Relaxed point defects in MgZnS2 (Pna21)

Each is one defect in a periodic cell, named by the atoms that it adds and removes. Nearby atoms may have rearranged, and its site needn't be the most stable one. Unless it was free, the lattice is the bulk crystal's, which may come from another functional.

Mg in place of one S atom (Mg17S31Zn16, charge -1, atomic moments summing to 0.4 μB), relaxed in r2SCAN+rVV10:
64
Lattice="-6.7506 -7.8166 6.3433 6.7506 -7.8166 6.3433 -6.7506 7.8166 6.3433" pbc="T T T"
Mg -0.372 -0.69 2.773
S 2.746 -6.75 5.544
S -3.899 -2.952 5.499
S -0.529 -0.836 5.479
S -4.033 -6.79 5.629
S -0.602 -4.906 5.59
S -4.039 1.036 5.571
Zn 0.553 -6.806 6.318
Zn -2.824 -4.865 6.28
Zn 3.898 -4.849 6.285
Mg -6.207 -2.958 6.283
Mg 0.549 -2.869 6.32
Mg -2.821 -0.932 6.302
Zn -6.258 0.958 6.296
Mg -6.201 4.84 6.271
Zn -2.887 2.92 6.441
Zn -6.521 -6.868 6.726
Mg -4.239 -7.019 8.255
S -2.609 -8.886 8.422
S 0.51 -6.866 8.649
S -2.981 -4.925 8.632
S 3.996 -4.872 8.636
S -6.273 0.873 8.629
S 3.95 -8.783 8.721
S -6.181 -2.996 8.731
S -2.82 -1.081 8.744
S -2.977 3.033 8.7
S -6.189 4.915 8.681
S 0.622 -10.722 8.787
S 0.568 -2.927 8.764
Zn -0.542 -8.791 9.442
Mg -7.113 -5.196 9.441
Mg -3.954 0.996 9.427
Zn 2.846 -10.686 9.515
Mg 2.786 -6.799 9.47
Mg -0.694 -4.923 9.455
Zn -3.977 -2.985 9.463
Zn -7.248 -1.063 9.476
Mg -7.284 2.929 9.492
Zn -0.626 -1.058 9.55
Zn -4.34 -9.716 9.735
Zn -5.209 -7.472 10.608
S -0.577 -8.758 11.798
S -10.69 -3.053 11.775
S -3.935 -3.005 11.812
S -7.149 -0.932 11.788
S -0.642 -12.767 11.937
S -3.92 -10.715 11.852
S -0.678 -4.968 11.901
S -7.441 -4.927 11.946
S -0.593 -0.973 11.857
Mg -9.489 -1.041 12.34
S -4.062 -6.752 12.473
Mg -2.886 -0.966 12.628
Mg -6.204 -2.979 12.692
Mg -2.801 -8.793 12.799
Zn -2.833 -4.802 12.756
Zn -6.421 -6.745 12.955
S -2.844 -4.788 15.102
S -2.773 -8.882 15.244
S -6.375 -6.893 15.219
Zn -3.923 -10.857 15.812
Mg -4.013 -6.824 15.791
Mg -7.498 -4.828 15.855

Mg in place of one S atom (Mg17S31Zn16, charge -3, atomic moments summing to 0.3 μB), relaxed in r2SCAN+rVV10:
64
Lattice="-6.7506 -7.8166 6.3433 6.7506 -7.8166 6.3433 -6.7506 7.8166 6.3433" pbc="T T T"
S 0.512 -2.886 2.347
Mg -0.442 -0.658 2.96
S -3.934 -2.981 5.504
S 2.777 -6.779 5.586
S -0.505 -4.907 5.56
S -0.63 -0.908 5.582
S -4.044 1.035 5.575
Zn -2.732 -4.856 6.201
Zn 0.581 -6.824 6.329
Zn 3.898 -4.82 6.306
Mg -6.237 -3.029 6.293
Mg 0.599 -2.854 6.31
Zn -6.256 0.942 6.287
Mg -6.233 4.875 6.309
Mg -2.888 -0.962 6.356
Zn -2.942 2.947 6.496
Zn -6.656 -6.917 6.98
Mg -4.186 -6.905 8.103
S -2.598 -8.859 8.419
S -2.82 -4.85 8.55
S -6.279 0.859 8.627
S 3.881 -8.871 8.733
S 0.562 -6.876 8.663
S 3.999 -4.849 8.658
S -6.193 -3.029 8.734
S -3.028 3 8.749
S 0.578 -10.765 8.808
S 0.607 -2.904 8.754
S -2.866 -1.092 8.787
Zn -0.552 -8.792 9.426
Zn 2.794 -10.736 9.524
Mg 2.863 -6.818 9.467
Mg -7.053 -5.315 9.506
Mg -0.603 -4.905 9.458
Zn -3.989 -3.058 9.454
Zn -7.241 -1.093 9.456
Zn -0.633 -1.051 9.526
Mg -3.98 0.971 9.477
Mg -7.269 2.939 9.464
Zn -4.521 -9.341 9.795
Zn -5.266 -7.029 10.412
S -3.907 -10.72 11.797
S -0.552 -8.786 11.794
S -10.72 -3.025 11.793
S -3.934 -3.039 11.814
S -7.094 -0.952 11.774
S -0.602 -0.982 11.816
S -10.571 1.027 11.846
S -0.659 -12.82 11.934
S -0.664 -4.975 11.904
S -7.527 -4.867 12.031
Mg -9.43 -1.053 12.357
S -4.047 -6.786 12.458
Mg -2.853 -1.008 12.649
Mg -2.808 -8.818 12.739
Zn -2.846 -4.854 12.749
Mg -6.195 -3.002 12.717
Zn -6.445 -6.766 12.834
S -6.369 -6.907 15.145
S -2.836 -4.799 15.095
S -2.749 -8.908 15.191
Mg -3.996 -6.853 15.716
Zn -3.906 -10.851 15.826
Mg -7.533 -4.887 15.855

Zn in place of one S atom (Mg16S31Zn17, charge +4), relaxed in r2SCAN+rVV10:
64
Lattice="-6.7506 -7.8166 6.3433 6.7506 -7.8166 6.3433 -6.7506 7.8166 6.3433" pbc="T T T"
S 0.659 -2.9 2.448
Zn -0.461 -1.015 3.135
S -3.814 -2.926 5.545
S -0.328 -0.94 5.464
S -3.972 -6.798 5.617
S -0.615 -4.955 5.638
S 2.727 -6.8 5.703
S -4.04 0.977 5.657
Mg -2.539 -0.953 6.216
Zn -6.321 1.321 6.239
Zn -6.173 -6.844 6.339
Zn -2.837 -4.91 6.336
Mg 0.666 -2.986 6.309
Zn 0.524 -6.822 6.422
Zn 3.895 -4.909 6.395
Zn -2.862 2.914 6.419
Mg -6.132 4.925 6.377
Zn -5.189 -0.826 7.172
S -3.375 -1.085 8.572
S -6.175 -6.915 8.664
S 0.478 -6.918 8.75
S -2.917 -4.877 8.672
S 3.867 -4.85 8.73
S -6.339 0.939 8.656
S -2.974 2.928 8.715
S 4.039 -8.816 8.827
S 0.633 -2.947 8.754
S -2.736 -8.88 8.879
S 0.602 -10.774 8.974
Zn 2.967 -10.719 9.524
Zn -0.549 -8.792 9.515
Mg 2.751 -6.871 9.507
Mg -0.619 -4.895 9.46
Zn -3.908 -10.762 9.588
Mg -3.939 -6.893 9.588
Mg -7.367 3.038 9.56
Mg -7.538 -5.302 9.703
Zn -3.543 -3.025 9.726
Zn -0.088 -1.039 9.675
Mg -4.081 1.021 9.661
Zn -7.683 -0.513 9.804
Mg 0.595 -10.925 11.533
S -0.67 -12.859 11.944
S -3.797 -10.807 11.897
S -0.72 -4.752 11.892
S -10.611 -3.004 11.911
S -3.946 -2.959 11.926
S -0.532 -0.927 11.871
S -3.902 -6.792 12.007
S -7.26 -0.944 11.954
S -0.349 -8.75 12.076
S -7.366 -4.972 12.053
Zn -6.108 -6.859 12.684
Mg -2.803 -0.95 12.739
Mg -2.759 -8.808 12.75
Zn -2.887 -4.867 12.755
Mg -6.213 -2.973 12.791
Mg -9.57 -0.975 12.777
S -6.281 -6.938 15
S -2.874 -4.841 15.06
S -2.857 -8.866 15.175
Mg -7.487 -5.048 15.84
Mg -4.018 -6.813 15.87
Zn -3.926 -10.803 15.957

Zn in place of one S atom (Mg16S31Zn17, charge -2), relaxed in r2SCAN+rVV10:
64
Lattice="-6.7506 -7.8166 6.3433 6.7506 -7.8166 6.3433 -6.7506 7.8166 6.3433" pbc="T T T"
S 0.574 -2.898 2.463
Zn -0.515 -0.916 3.2
S -3.882 -2.988 5.419
S -0.474 -0.907 5.533
S 2.743 -6.819 5.579
S -0.585 -4.882 5.608
S -4.002 -6.734 5.691
S -3.942 0.992 5.659
Zn 3.899 -4.916 6.296
Mg -6.205 -3.017 6.329
Zn -2.779 2.925 6.336
Zn 0.542 -6.753 6.414
Zn -6.224 -6.741 6.4
Zn -2.812 -4.821 6.384
Mg 0.597 -2.912 6.374
Mg -2.778 -1.037 6.369
Zn -6.164 0.829 6.43
Mg -6.16 4.847 6.365
S 3.78 -4.853 8.635
S 0.542 -6.879 8.736
S -6.318 -6.726 8.727
S -2.798 -4.822 8.716
S -6.297 0.606 8.731
S -2.941 2.959 8.674
S -2.834 -8.826 8.849
S 4.022 -8.813 8.814
S 0.538 -2.892 8.82
Zn -5.941 -2.535 8.796
S -2.603 -1.017 8.799
Zn 2.8 -10.745 9.425
Zn -0.514 -8.857 9.408
Mg -7.436 -4.504 9.405
Zn -3.954 -10.752 9.525
Mg -3.999 -6.762 9.506
Mg -3.997 0.849 9.46
Mg -7.241 2.76 9.502
Mg 2.807 -6.864 9.571
Mg -0.578 -4.917 9.597
Zn -0.447 -0.892 9.553
Zn -3.856 -2.877 9.707
Zn -7.827 -1.641 9.853
S -0.498 -8.785 11.742
S -0.679 -12.794 11.802
S -10.628 -2.992 11.85
S -3.887 -10.796 11.862
S -7.341 -4.937 11.883
Mg -6.041 -2.808 11.934
S -0.403 -0.894 11.899
S -3.947 -6.787 11.956
S -0.512 -5.032 12.037
S -7.391 -0.763 12.047
S -3.588 -2.997 12.056
Mg -2.733 -8.799 12.677
Zn -6.178 -6.785 12.673
Mg -2.691 -0.897 12.73
Zn -2.728 -4.977 12.8
Mg -9.635 -0.954 12.779
S -6.104 -2.852 14.877
S -6.233 -6.792 15.009
S -3.037 -8.791 15.104
S -2.797 -4.875 15.111
Mg -7.352 -4.761 15.705
Zn -4.002 -10.768 15.837
Mg -4.017 -6.773 15.944

Zn in place of one S atom (Mg16S31Zn17, charge -4), relaxed in r2SCAN+rVV10:
64
Lattice="-6.7506 -7.8166 6.3433 6.7506 -7.8166 6.3433 -6.7506 7.8166 6.3433" pbc="T T T"
S 0.631 -2.769 2.445
Zn -0.547 -0.921 3.238
S -3.891 -3.011 5.419
S -0.53 -0.904 5.571
S -4.007 -6.751 5.67
S -0.562 -4.842 5.678
S -3.985 0.991 5.674
Zn 3.89 -4.997 6.239
Zn 0.577 -6.797 6.405
Zn -6.234 -6.721 6.385
Zn -2.818 -4.84 6.364
Mg 0.613 -2.863 6.417
Zn -6.216 0.919 6.414
Mg -6.141 4.869 6.351
Mg -6.164 -2.917 6.496
Mg -2.869 -1.052 6.45
Zn -2.796 2.896 6.483
S 3.879 -4.892 8.609
S -6.288 -6.854 8.711
S 0.607 -6.866 8.738
S -2.686 -4.961 8.68
S -6.434 1.147 8.676
S 4.008 -8.826 8.808
S 0.692 -2.854 8.849
S -2.474 -1.136 8.809
S -2.969 2.902 8.757
S -2.827 -8.82 8.865
Zn -5.966 -2.606 8.905
Zn 2.71 -10.72 9.432
Zn -0.518 -8.815 9.435
Mg -7.25 -4.65 9.387
Zn -3.884 -10.802 9.524
Mg -4.006 -6.777 9.54
Mg -0.476 -4.869 9.543
Zn -7.468 -1.022 9.529
Mg -4.682 -0.323 9.528
Mg 2.861 -6.846 9.593
Zn -3.859 -3.105 9.576
Zn -0.376 -0.864 9.571
Mg -7.316 3.11 9.596
Mg -6.114 -2.824 11.523
S -0.645 -12.73 11.846
S -0.51 -8.737 11.766
S -4.039 0.916 11.815
S -3.881 -10.809 11.883
S -7.415 -4.975 11.935
S -10.603 -3.01 11.875
S -0.418 -0.883 11.915
S -3.971 -6.792 11.985
S -0.555 -4.947 11.963
S -3.663 -3.011 12.024
S -7.415 -0.739 12.014
Mg -2.736 -8.799 12.695
Zn -6.221 -6.768 12.711
Mg -2.737 -0.932 12.708
Zn -2.757 -4.937 12.791
Mg -9.622 -0.962 12.788
S -6.169 -2.827 14.927
S -6.192 -6.753 15.048
S -2.961 -8.772 15.118
S -2.84 -4.801 15.111
Mg -7.411 -4.747 15.728
Zn -3.819 -10.79 15.861
Mg -3.966 -6.761 15.929

Zn in place of one S atom (Mg16S31Zn17, charge +3, atomic moments summing to 0.5 μB), relaxed in r2SCAN+rVV10:
64
Lattice="-6.7506 -7.8166 6.3433 6.7506 -7.8166 6.3433 -6.7506 7.8166 6.3433" pbc="T T T"
S 0.634 -2.903 2.42
Zn -0.491 -1.02 3.15
S -0.395 -0.929 5.474
S -3.98 -6.775 5.617
S -0.62 -4.961 5.598
S -3.828 -2.919 5.597
S -3.97 1.045 5.604
S 2.738 -6.79 5.697
Mg -2.644 -0.89 6.226
Zn -6.197 -6.866 6.309
Zn -2.826 -4.899 6.348
Mg 0.607 -2.974 6.332
Zn -6.182 1.113 6.254
Mg -6.156 4.898 6.33
Zn 0.525 -6.813 6.399
Zn 3.898 -4.879 6.371
Zn -2.857 2.958 6.36
Zn -5.381 -1.415 7.844
S -6.214 -6.913 8.648
S 0.477 -6.902 8.721
S -2.898 -4.845 8.688
S 3.854 -4.797 8.702
S -2.889 -0.994 8.713
S -6.196 0.823 8.674
S -2.936 2.992 8.675
S -2.765 -8.849 8.847
S 4.014 -8.82 8.829
S 0.578 -2.904 8.774
S 0.615 -10.731 8.982
Mg 2.758 -6.835 9.489
Mg -0.596 -4.892 9.519
Zn -0.502 -1.013 9.525
Mg -7.33 2.976 9.512
Zn -3.929 -10.737 9.563
Zn 2.959 -10.729 9.552
Zn -0.585 -8.747 9.564
Mg -3.968 -6.859 9.559
Mg -3.933 1.041 9.648
Mg -7.529 -5.227 9.657
Zn -3.521 -2.955 9.707
Zn -7.616 -0.628 9.773
Mg 0.57 -10.869 11.619
S -0.538 -0.94 11.83
S -0.671 -12.853 11.911
S -3.858 -10.8 11.879
S -10.624 -2.958 11.878
S -3.907 -2.961 11.926
S -0.439 -8.724 11.982
S -3.951 -6.769 11.981
S -7.349 -4.926 12.016
S -0.644 -4.894 11.962
S -7.254 -0.952 11.955
Mg -2.792 -8.787 12.684
Zn -6.156 -6.845 12.688
Zn -2.841 -4.891 12.746
Mg -2.778 -0.943 12.742
Mg -6.172 -2.96 12.807
Mg -9.575 -0.954 12.755
S -6.278 -6.942 15.002
S -2.819 -8.853 15.129
S -2.865 -4.855 15.068
Mg -7.436 -5.002 15.798
Zn -3.975 -10.743 15.92
Mg -4.022 -6.842 15.87

Zn in place of one S atom (Mg16S31Zn17, charge -3, atomic moments summing to 0.4 μB), relaxed in r2SCAN+rVV10:
64
Lattice="-6.7506 -7.8166 6.3433 6.7506 -7.8166 6.3433 -6.7506 7.8166 6.3433" pbc="T T T"
S 0.632 -2.806 2.428
Zn -0.521 -0.936 3.204
S -3.91 -2.989 5.462
S -0.479 -0.884 5.534
S -4.019 -6.737 5.649
S -0.56 -4.843 5.656
S -3.966 1.015 5.654
Zn 3.878 -4.983 6.234
Zn -2.809 -4.84 6.347
Mg -6.143 4.854 6.335
Zn -6.241 -6.749 6.368
Mg 0.62 -2.864 6.398
Mg -2.796 -1.004 6.359
Zn -6.192 0.893 6.39
Zn 0.55 -6.768 6.454
Zn -2.789 2.929 6.455
Mg -6.174 -3.046 6.55
S 3.833 -4.877 8.599
S -6.281 -6.844 8.696
S -2.705 -4.93 8.667
S -2.496 -1.037 8.745
S -6.436 1.015 8.672
S -2.96 2.9 8.731
S 4.011 -8.838 8.824
S 0.575 -6.878 8.773
S 0.647 -2.852 8.835
S -2.812 -8.819 8.893
Zn -5.967 -2.611 9.007
Mg -7.323 -4.667 9.334
Zn -3.883 -10.807 9.509
Zn 2.715 -10.727 9.464
Zn -0.503 -8.853 9.473
Mg -3.997 -6.772 9.536
Zn -3.757 -2.979 9.466
Zn -0.389 -0.854 9.547
Mg 2.846 -6.852 9.575
Mg -0.501 -4.872 9.563
Mg -7.279 3.035 9.563
Zn -7.523 -1.06 9.658
Mg -4.627 -0.253 9.664
S -0.663 -12.76 11.834
S -0.464 -8.82 11.818
Mg -6.13 -2.776 11.774
S -3.877 -10.81 11.868
S -7.395 -4.94 11.872
S -10.606 -2.989 11.86
S -3.663 -3.009 11.937
S -0.433 -0.9 11.89
S -4.054 0.904 11.876
S -3.946 -6.782 11.976
S -0.555 -4.979 11.984
S -7.455 -0.709 12.061
Mg -2.727 -8.803 12.684
Zn -6.192 -6.743 12.679
Mg -2.732 -0.959 12.735
Zn -2.765 -4.915 12.791
Mg -9.672 -0.941 12.817
S -6.145 -2.834 14.877
S -6.198 -6.747 15.016
S -2.957 -8.777 15.114
S -2.824 -4.792 15.11
Mg -7.407 -4.746 15.715
Zn -3.871 -10.767 15.852
Mg -3.97 -6.758 15.902

One interstitial Mg atom (Mg41S80Zn40, charge +2), relaxed in r2SCAN+rVV10:
161
Lattice="0 15.6332 0 6.7506 7.8166 -12.6866 -13.5012 7.8166 -6.3433" pbc="T T T"
S -2.735 14.678 -16.714
S -6.273 16.56 -16.666
S -2.822 18.538 -16.727
S -6.238 24.368 -16.678
S -2.864 26.434 -16.698
S -6.13 20.557 -16.588
S -2.752 22.395 -16.587
S -6.148 28.391 -16.597
Zn -3.964 12.649 -15.856
Mg -3.959 24.407 -15.859
Mg -0.578 26.386 -15.859
Zn -7.32 14.639 -15.836
Zn -0.509 14.58 -15.797
Mg -4.053 16.581 -15.769
Mg -7.361 18.582 -15.842
Mg -0.533 18.678 -15.759
Zn -3.942 20.553 -15.831
Zn -7.288 22.469 -15.834
Zn -0.532 22.486 -15.835
Mg -7.337 26.376 -15.848
S 2.881 12.645 -13.506
S -3.865 12.673 -13.545
S -7.238 14.699 -13.511
S -0.505 14.711 -13.506
S -3.871 20.442 -13.518
S 2.887 20.466 -13.503
S -7.244 22.517 -13.497
S -0.491 22.519 -13.513
S -0.607 10.695 -13.426
S -3.979 16.662 -13.37
S 2.734 16.658 -13.432
S -7.345 18.514 -13.407
S -0.6 18.517 -13.366
S -3.987 24.477 -13.416
S 2.766 24.478 -13.421
S -7.346 26.323 -13.403
Zn -2.828 10.745 -12.707
Zn 3.924 10.731 -12.679
Mg -6.153 12.689 -12.684
Mg 0.596 12.681 -12.683
Mg -9.533 14.67 -12.714
Mg -2.782 14.662 -12.655
Mg 3.939 14.672 -12.676
Zn -6.224 16.612 -12.659
Zn -9.58 18.548 -12.704
Zn 3.891 18.54 -12.657
Mg -6.158 20.508 -12.666
Mg 0.611 20.526 -12.658
Mg -9.526 22.478 -12.66
Mg -2.778 22.474 -12.714
Mg 3.974 22.491 -12.694
Zn -6.206 24.426 -12.677
Zn 0.545 24.432 -12.682
Zn -9.569 26.37 -12.672
Zn 0.549 16.612 -12.635
Zn -2.821 18.561 -12.632
S 0.502 8.741 -10.354
S -2.865 10.816 -10.376
S -9.617 18.584 -10.372
S 3.985 6.773 -10.251
S -9.628 10.804 -10.317
S 3.875 10.8 -10.348
S -9.507 14.606 -10.272
S -6.249 16.551 -10.331
S 0.513 16.555 -10.318
S -2.877 18.615 -10.316
S 3.883 18.598 -10.328
S -2.749 22.394 -10.276
S -6.245 24.372 -10.318
S -6.136 12.747 -10.235
S 0.626 12.76 -10.246
S -2.754 14.596 -10.227
S 4.002 14.598 -10.237
S -6.148 20.584 -10.21
S 0.623 20.567 -10.227
S -9.532 22.39 -10.19
Mg -3.92 8.776 -9.612
Zn -10.7 12.739 -9.587
Zn -10.715 20.454 -9.584
Mg 2.787 8.777 -9.535
Mg -7.338 10.757 -9.537
Mg -0.578 10.761 -9.541
Zn -3.911 12.702 -9.505
Zn 2.84 12.708 -9.497
Zn -7.3 14.646 -9.508
Zn -0.529 14.645 -9.489
Mg -10.723 16.586 -9.538
Mg -3.963 16.591 -9.509
Mg 2.8 16.587 -9.49
Mg -7.344 18.565 -9.524
Mg -0.581 18.573 -9.505
Zn -3.914 20.529 -9.5
Zn 2.841 20.51 -9.496
Zn -7.305 22.475 -9.515
Zn -0.532 22.468 -9.515
Mg -10.701 24.416 -9.513
S 2.893 4.821 -7.162
S -0.473 6.881 -7.185
S -3.841 8.84 -7.153
S -3.879 12.645 -7.171
S 2.892 12.656 -7.161
S -10.714 12.759 -7.225
S -7.254 14.693 -7.17
S -0.497 14.718 -7.16
S -10.773 20.257 -7.246
S -3.896 20.473 -7.167
S -7.328 6.961 -7.094
S 2.765 8.844 -7.093
S -0.587 10.694 -7.096
S -10.766 16.618 -7.09
S -3.991 16.665 -7.07
S -7.378 18.514 -7.077
S -0.611 18.499 -7.065
S -10.635 8.819 -7
S -7.38 10.641 -7.027
S 2.782 16.657 -7.047
Zn -5.948 8.793 -6.457
Mg -9.708 22.192 -6.535
Mg 0.601 4.862 -6.367
Mg -2.734 6.804 -6.351
Zn -9.696 10.946 -6.449
Mg 0.597 12.696 -6.375
Zn -12.96 8.794 -6.297
Zn 0.552 8.795 -6.342
Zn -2.776 10.785 -6.336
Mg -12.987 12.707 -6.338
Mg -6.147 12.703 -6.334
Mg -9.524 14.691 -6.337
Mg -2.783 14.67 -6.346
Zn -12.976 16.598 -6.327
Zn -6.206 16.613 -6.345
Zn 0.561 16.615 -6.317
Zn -9.589 18.466 -6.34
Zn -2.833 18.558 -6.337
Mg -13.017 20.456 -6.344
Mg -6.175 20.507 -6.349
Mg -8.454 8.802 -5.322
S 0.493 8.74 -4.008
S -6.296 8.774 -4.044
S -2.891 10.795 -4.012
S -6.254 16.562 -4.01
S 0.52 16.559 -3.972
S -2.878 18.617 -3.999
S -6.127 4.936 -3.911
S 0.583 4.946 -3.922
S -2.783 6.79 -3.914
S -6.112 12.785 -3.903
S 0.577 12.75 -3.933
S -2.757 14.608 -3.899
Mg -0.592 2.94 -3.184
Zn -0.554 6.844 -3.165
Mg -3.935 8.785 -3.171
Mg -0.6 10.748 -3.187
Zn -0.541 14.652 -3.162
Mg -3.966 16.601 -3.177
Zn -3.898 4.885 -3.144
Zn -3.886 12.72 -3.143
S -0.538 6.896 -0.833
S -0.474 14.712 -0.821
S -0.59 2.855 -0.734
S -0.661 10.644 -0.745

One Mg vacancy (Mg39S80Zn40, charge -2), relaxed in r2SCAN+rVV10:
159
Lattice="0 15.6332 0 6.7506 7.8166 -12.6866 -13.5012 7.8166 -6.3433" pbc="T T T"
S -6.262 16.553 -16.681
S -2.863 18.626 -16.678
S -6.263 24.385 -16.686
S -2.868 26.43 -16.676
S -2.766 14.603 -16.579
S -6.128 20.588 -16.635
S -2.754 22.414 -16.582
S -6.139 28.389 -16.575
Mg -3.976 16.626 -15.891
Mg -7.305 18.646 -15.946
Mg -0.599 18.572 -15.865
Zn -4.001 20.524 -15.88
Zn -7.23 22.401 -15.871
Mg -3.981 24.395 -15.893
Mg -7.337 26.381 -15.867
Mg -0.584 26.391 -15.856
Zn -3.919 12.704 -15.844
Zn -7.295 14.665 -15.848
Zn -0.545 14.65 -15.841
Zn -0.557 22.473 -15.85
S 2.872 12.645 -13.507
S -3.887 12.656 -13.5
S -7.263 14.704 -13.506
S -0.501 14.704 -13.5
S -3.86 20.463 -13.506
S 2.872 20.463 -13.509
S -7.268 22.543 -13.498
S -0.51 22.524 -13.505
S -0.614 10.696 -13.408
S 2.79 16.632 -13.396
S -3.996 16.661 -13.426
S -7.375 18.502 -13.446
S -0.605 18.499 -13.41
S -3.991 24.488 -13.428
S 2.756 24.475 -13.41
S -7.369 26.333 -13.417
Mg -6.167 20.507 -12.757
Zn -2.838 10.742 -12.683
Zn 4.003 10.735 -12.703
Mg -6.178 12.693 -12.682
Mg 0.609 12.691 -12.683
Mg 4.088 14.619 -12.697
Mg -9.551 14.665 -12.677
Mg -2.791 14.674 -12.692
Zn -6.224 16.626 -12.688
Zn 0.574 16.609 -12.678
Zn 3.926 18.546 -12.679
Zn -9.579 18.556 -12.682
Zn -2.837 18.558 -12.684
Mg 0.586 20.507 -12.699
Mg -9.545 22.491 -12.688
Mg -2.801 22.482 -12.702
Mg 3.974 22.488 -12.698
Zn -6.215 24.433 -12.681
Zn 0.55 24.428 -12.681
Zn -9.592 26.375 -12.668
S 0.495 8.74 -10.34
S -9.635 10.802 -10.344
S -2.875 10.797 -10.338
S 3.862 10.795 -10.339
S -6.25 16.563 -10.341
S 0.499 16.556 -10.339
S -9.635 18.61 -10.339
S -2.877 18.612 -10.339
S 3.868 18.615 -10.336
S -6.148 20.575 -10.278
S 0.601 20.574 -10.256
S -2.77 22.421 -10.25
S -6.255 24.384 -10.335
S 3.979 6.78 -10.248
S -6.148 12.757 -10.235
S 0.608 12.759 -10.235
S -9.52 14.594 -10.246
S -2.771 14.601 -10.242
S 4.002 14.601 -10.232
S -9.525 22.425 -10.239
Mg -3.973 8.782 -9.516
Mg 2.795 8.791 -9.526
Mg -7.365 10.761 -9.498
Mg -0.584 10.76 -9.518
Zn -3.929 12.704 -9.499
Zn 2.855 12.711 -9.516
Zn -7.316 14.659 -9.492
Zn -0.546 14.651 -9.498
Mg -10.725 16.582 -9.497
Mg -3.971 16.601 -9.514
Mg 2.799 16.58 -9.527
Mg -7.346 18.582 -9.528
Mg -0.589 18.573 -9.524
Zn -10.672 20.523 -9.497
Zn -3.935 20.524 -9.514
Zn 2.826 20.523 -9.506
Zn -7.301 22.465 -9.506
Zn -0.551 22.469 -9.502
Mg -10.73 24.432 -9.493
Zn -10.698 12.701 -9.392
S 2.867 4.833 -7.178
S -0.506 6.893 -7.174
S -3.891 12.651 -7.161
S 2.868 12.651 -7.163
S -7.289 14.715 -7.156
S -0.514 14.711 -7.16
S -10.621 20.469 -7.159
S -3.883 20.468 -7.178
S -7.249 22.518 -7.165
S -10.744 8.839 -7.061
S -3.981 8.841 -7.074
S 2.758 8.846 -7.082
S -7.368 10.686 -7.06
S -0.617 10.7 -7.076
S -10.744 12.635 -7.135
S -10.74 16.668 -7.063
S -3.989 16.668 -7.072
S 2.749 16.667 -7.081
S -7.357 18.514 -7.077
S -0.616 18.511 -7.088
Zn -13.011 8.888 -6.362
Zn -9.654 10.824 -6.361
Mg -9.637 14.584 -6.36
Zn -13.011 16.527 -6.367
Mg 0.583 4.874 -6.333
Mg -2.784 6.843 -6.332
Zn -6.211 8.806 -6.333
Zn 0.545 8.799 -6.324
Zn -2.837 10.741 -6.329
Mg -6.197 12.696 -6.347
Mg 0.587 12.695 -6.34
Mg -2.799 14.668 -6.335
Zn -6.221 16.605 -6.334
Zn 0.534 16.628 -6.311
Zn -9.591 18.541 -6.335
Zn -2.826 18.565 -6.321
Mg -12.913 20.507 -6.338
Mg -6.164 20.507 -6.336
Mg -9.547 22.5 -6.344
S -6.237 8.736 -3.99
S 0.497 8.747 -4.004
S -2.872 10.792 -3.989
S -6.236 16.565 -3.993
S 0.482 16.585 -3.985
S -2.847 18.617 -3.996
S -6.134 4.939 -3.894
S 0.614 4.954 -3.93
S -2.754 6.783 -3.905
S -6.139 12.757 -3.897
S 0.608 12.756 -3.899
S -2.763 14.603 -3.892
Mg -3.948 8.762 -3.152
Mg -0.58 10.75 -3.154
Zn -3.921 12.704 -3.158
Mg -3.945 16.616 -3.16
Zn -3.897 4.889 -3.145
Zn -0.523 6.827 -3.054
Zn -0.535 14.665 -3.145
Mg -0.56 2.999 -3.049
S -0.429 6.805 -0.796
S -0.493 14.7 -0.818
S -0.586 2.947 -0.67
S -0.607 10.702 -0.717
